Relaxed surfaces of NaVN2 (Pna21)

Miller indices refer to the conventional cell with roughly a = 5.5 Å, b = 7.1 Å, c = 5.3 Å. A slab's termination, or an adsorbate's site, needn't be the most stable one. Unless it was free, the lattice is the bulk crystal's, which may come from another functional.

A (120) slab (32 N, 16 Na and 16 V atoms), relaxed in r2SCAN with the first 23 atoms held:
64
Lattice="5.3755 0 0 0 13.2708 0 0 0 27.0542" pbc="T T F"
N 1.758 5.265 11.92
N 2.353 9.049 12.209
V 0.017 1.882 12.318
V 0.017 5.196 12.325
Na 5.296 11.878 12.325
Na 5.296 8.537 12.361
N 1.758 1.541 12.547
N 5.041 3.54 12.94
N 2.353 11.948 12.854
N 4.446 0.675 13.247
Na 2.608 6.951 13.433
V 2.705 0.334 13.476
Na 2.608 3.61 13.469
V 2.705 10.292 13.469
N 5.041 6.439 13.585
N 4.446 10.222 13.874
N 1.758 9.935 14.95
N 2.353 0.448 15.239
V 0.017 6.552 15.348
Na 5.296 3.277 15.354
V 0.017 9.865 15.354
Na 5.296 13.206 15.39
N 1.758 6.211 15.576
N 4.19 2.096 7.98
V 2.578 2.716 8.081
N 1.587 1.411 8.711
V 5.242 1.014 9.06
N 2.441 4.195 9.089
Na 5.247 3.941 9.303
N 4.94 12.452 9.34
Na 5.234 7.374 9.44
V 5.318 10.714 9.353
N 1.581 10.31 9.664
N 2.302 7.293 9.867
N 4.307 9.487 10.145
Na 2.526 12.509 10.109
V 2.68 5.61 10.404
V 2.594 8.998 10.472
N 4.961 1.77 10.566
Na 2.723 2.53 10.804
N 4.397 5.572 10.808
N 2.348 3.313 15.778
N 5.031 8.24 15.954
N 4.504 5.377 16.278
V 2.726 1.742 16.518
V 2.711 4.955 16.525
Na 2.621 8.21 16.47
Na 2.611 11.64 16.514
N 5.088 11.08 16.635
N 4.46 1.681 16.841
N 1.817 1.404 18.006
N 2.353 4.939 18.147
Na 5.342 4.514 18.334
V 0.022 1.328 18.388
Na 5.307 7.995 18.37
V 0.033 11.259 18.433
N 1.801 11.071 18.734
N 2.345 8.29 18.785
N 4.984 12.879 18.945
V 2.736 9.723 19.44
N 4.499 10.013 19.372
N 5.015 2.479 19.538
Na 2.647 3.086 19.496
Na 2.702 13.08 19.482
